Relaxed structures: GaSb/In0.875Al0.125As0.9375Sb0.0625 on GaSb(001)

Each layer is strained to the substrate's lattice, and an alloy is one quasirandom cell.

Bulk In0.875Al0.125As0.9375Sb0.0625, strained in its (001) plane (2 Al, 15 As, 14 In and 1 Sb atoms), relaxed in r2SCAN+rVV10:
32
Lattice="8.6394 0 0 0 8.6394 0 0 0 12.0119" pbc="T T T"
In 0.069 8.632 0.686
In 4.252 8.632 0.695
In 4.333 4.339 0.788
In 8.623 4.34 0.781
As 2.159 0 2.259
As 2.167 4.317 2.286
Sb 6.482 8.55 2.333
As 6.467 4.423 2.37
In 2.183 2.145 3.787
In 2.18 6.491 3.785
In 6.458 2.234 3.855
Al 6.461 6.403 3.867
As 8.556 6.46 5.197
As 0.018 2.17 5.283
As 4.404 6.561 5.286
As 4.305 2.067 5.372
Al 4.337 8.619 6.735
In 8.621 8.615 6.733
In 4.325 4.334 6.751
In 8.635 4.337 6.755
As 2.26 8.625 8.137
As 6.377 -0.001 8.168
As 2.161 4.328 8.226
As 6.48 4.318 8.26
In 6.463 2.137 9.735
In 2.178 2.151 9.701
In 2.177 6.486 9.7
In 6.462 6.501 9.729
As 0.008 2.176 11.229
As 0.014 6.472 11.206
As 4.305 6.462 11.236
As 4.313 2.185 11.259

A superlattice of the two layers (3 Al, 22 As, 24 Ga, 21 In and 26 Sb atoms), relaxed in r2SCAN:
96
Lattice="8.6394 0 0 0 8.6394 0 0 0 36.3555" pbc="T T T"
Ga 0.005 4.328 0.806
Ga 4.316 4.327 0.802
Ga 4.342 8.612 0.751
Ga 8.62 8.614 0.761
Sb 2.162 4.335 2.319
Sb 6.479 4.313 2.317
Sb 2.163 8.611 2.262
Sb 6.478 8.632 2.304
Ga 2.161 2.14 3.792
Ga 6.479 2.151 3.827
Ga 2.161 6.488 3.833
Ga 6.48 6.476 3.827
Sb 0.009 2.153 5.338
Sb 4.312 2.154 5.339
Sb 0 6.482 5.352
Sb 4.321 6.482 5.353
Ga 0.002 0.001 6.872
Ga 4.319 0.001 6.871
Ga 0.003 4.316 6.867
Ga 4.317 4.316 6.868
Sb 6.479 0.001 8.39
Sb 2.161 4.319 8.399
Sb 6.479 4.317 8.393
Sb 2.161 8.638 8.396
Ga 2.161 2.157 9.922
Ga 6.479 2.154 9.916
Ga 2.161 6.482 9.925
Ga 6.479 6.484 9.918
Sb 4.323 2.154 11.443
Sb 8.636 2.154 11.439
Sb 4.322 6.487 11.45
Sb 8.638 6.487 11.446
Ga 0.002 0.005 12.981
Ga 4.317 0.005 12.988
Ga 4.329 4.317 12.959
Ga 8.63 4.316 12.953
Sb 2.155 0.015 14.521
Sb 6.484 0.008 14.509
Sb 2.157 4.309 14.454
Sb 6.482 4.32 14.491
Ga 2.154 2.199 16.04
Ga 6.485 2.172 16.037
Ga 2.153 6.448 15.986
Ga 6.485 6.477 16.023
Sb 4.322 2.204 17.547
Sb 0.016 6.444 17.521
Sb 4.302 6.455 17.498
Sb 8.636 2.214 17.567
In 0.078 8.63 19.215
In 4.244 8.628 19.207
In 4.341 4.354 19.328
In 8.612 4.354 19.377
As 2.164 0.001 20.79
As 2.18 4.322 20.836
Sb 6.478 8.54 20.848
As 6.451 4.431 20.937
In 2.188 2.143 22.329
In 2.185 6.497 22.328
In 6.453 2.219 22.387
Al 6.456 6.413 22.418
As 8.557 6.466 23.733
As 0.014 2.172 23.814
As 4.402 6.569 23.83
As 4.307 2.066 23.911
In 4.326 4.336 25.288
In 8.633 4.339 25.291
Al 4.336 8.623 25.273
In 8.621 8.62 25.268
As 6.375 0.001 26.696
As 2.262 8.629 26.666
As 2.161 4.33 26.762
As 6.478 4.319 26.796
In 2.182 2.148 28.232
In 2.182 6.494 28.23
In 6.458 2.133 28.264
In 6.457 6.507 28.258
As 0.006 2.162 29.746
As 0.013 6.49 29.722
As 4.314 2.179 29.796
As 4.305 6.472 29.772
In 0.064 8.634 31.239
In 4.333 4.341 31.325
In 8.625 4.342 31.274
In 4.256 8.634 31.261
As 2.146 4.314 32.79
As 2.154 8.638 32.816
As 6.493 4.421 32.872
Sb 6.487 8.544 32.906
In 2.155 2.165 34.316
In 2.155 6.464 34.31
In 6.485 2.259 34.382
Al 6.486 6.365 34.4
As 4.399 6.44 35.774
As 8.561 6.445 35.786
As 0.015 2.173 35.871
As 4.305 2.176 35.86
